Relaxed structures: Fm-3m Ac(100) on I-4 ZnGa2Se4(100)

4 cells of Ac(100) on 1 of ZnGa2Se4(100), with [001] along [010]; the film is strained by −2.2% and −3.9% in the plane and +6.6% along its normal. The learned potential PET-MAD placed the film on the substrate, for up to three pairs of terminations. DFT then relaxed up to 6 Å on each side of the interface, with the rest of the substrate held and the rest of the film rigid, and the same atoms of each slab alone.

The interface (Ac20Ga14Se28Zn7), relaxed in r2SCAN+rVV10:
69
Lattice="5.5327 0 0 0 10.8763 0 0 0 44.8" pbc="T T F"
Se 1.448 1.269 6.543
Se 4.108 4.161 6.644
Ga 2.735 2.649 7.891
Zn 0.331 0.429 8.38
Ga 5.198 5.013 8.471
Se 4.11 6.917 9.41
Se 1.465 9.426 9.456
Se 4.124 1.496 9.612
Se 1.405 3.945 9.601
Zn 2.758 5.484 10.923
Ga 0.014 8.172 10.924
Ga 2.786 10.86 10.907
Se 1.337 1.426 12.222
Se 4.229 4.01 12.25
Se 1.437 6.887 12.395
Se 4.061 9.427 12.361
Zn 0 0 13.69
Ga 2.766 2.719 13.69
Ga 0 5.438 13.69
Se 4.096 6.887 14.985
Se 1.472 9.427 15.019
Se 1.295 3.989 15.127
Se 4.204 1.449 15.161
Ga 2.766 0 16.456
Zn 2.766 5.438 16.456
Ga 0 8.157 16.456
Se 1.329 1.449 17.751
Se 4.238 3.989 17.785
Se 1.437 6.887 17.928
Se 4.061 9.427 17.893
Zn 0 0 19.223
Ga 2.766 2.719 19.223
Ga 0 5.438 19.223
Se 4.06 6.903 20.437
Se 1.462 9.42 20.517
Se 4.205 1.475 20.707
Se 1.308 3.999 20.682
Ga 2.732 0.019 21.941
Ga 5.484 8.139 21.921
Zn 2.78 5.5 21.974
Se 1.315 1.23 23.448
Se 1.251 6.809 23.427
Se 4.18 9.571 23.355
Se 4.356 4.367 23.514
Ga 2.894 2.716 24.317
Zn 1.983 8.891 24.698
Ga 4.322 6.364 25.183
Se 4.305 1.204 25.89
Se 1.602 3.811 26.173
Ac 4.413 9.034 26.636
Ac 1.548 0.768 26.919
Ac 1.598 6.767 26.982
Ac 4.379 3.927 27.386
Ac 4.351 0.963 30.011
Ac 1.596 3.724 30.135
Ac 4.35 6.589 30.161
Ac 1.579 9.237 30.232
Ac 1.591 1.049 33.05
Ac 4.358 3.768 33.05
Ac 1.591 6.487 33.05
Ac 4.358 9.207 33.05
Ac 4.345 1.059 35.872
Ac 1.579 3.778 35.872
Ac 4.345 6.497 35.872
Ac 1.579 9.216 35.872
Ac 1.568 1.064 38.579
Ac 4.334 3.783 38.579
Ac 1.568 6.502 38.579
Ac 4.334 9.221 38.579

The strained slab of Fm-3m Ac(100) alone (Ac20), relaxed in r2SCAN+rVV10:
20
Lattice="5.5327 0 0 0 10.8763 0 0 0 24" pbc="T T F"
Ac 1.622 1.218 6.322
Ac 4.388 3.937 6.323
Ac 1.622 6.656 6.322
Ac 4.388 9.375 6.323
Ac 4.388 1.218 9.084
Ac 1.621 3.937 9.085
Ac 4.388 6.656 9.084
Ac 1.622 9.375 9.085
Ac 1.62 1.219 11.963
Ac 4.386 3.938 11.963
Ac 1.62 6.657 11.963
Ac 4.386 9.376 11.963
Ac 4.374 1.229 14.784
Ac 1.608 3.948 14.784
Ac 4.374 6.667 14.784
Ac 1.608 9.386 14.784
Ac 1.597 1.234 17.492
Ac 4.363 3.953 17.492
Ac 1.597 6.672 17.492
Ac 4.363 9.391 17.492
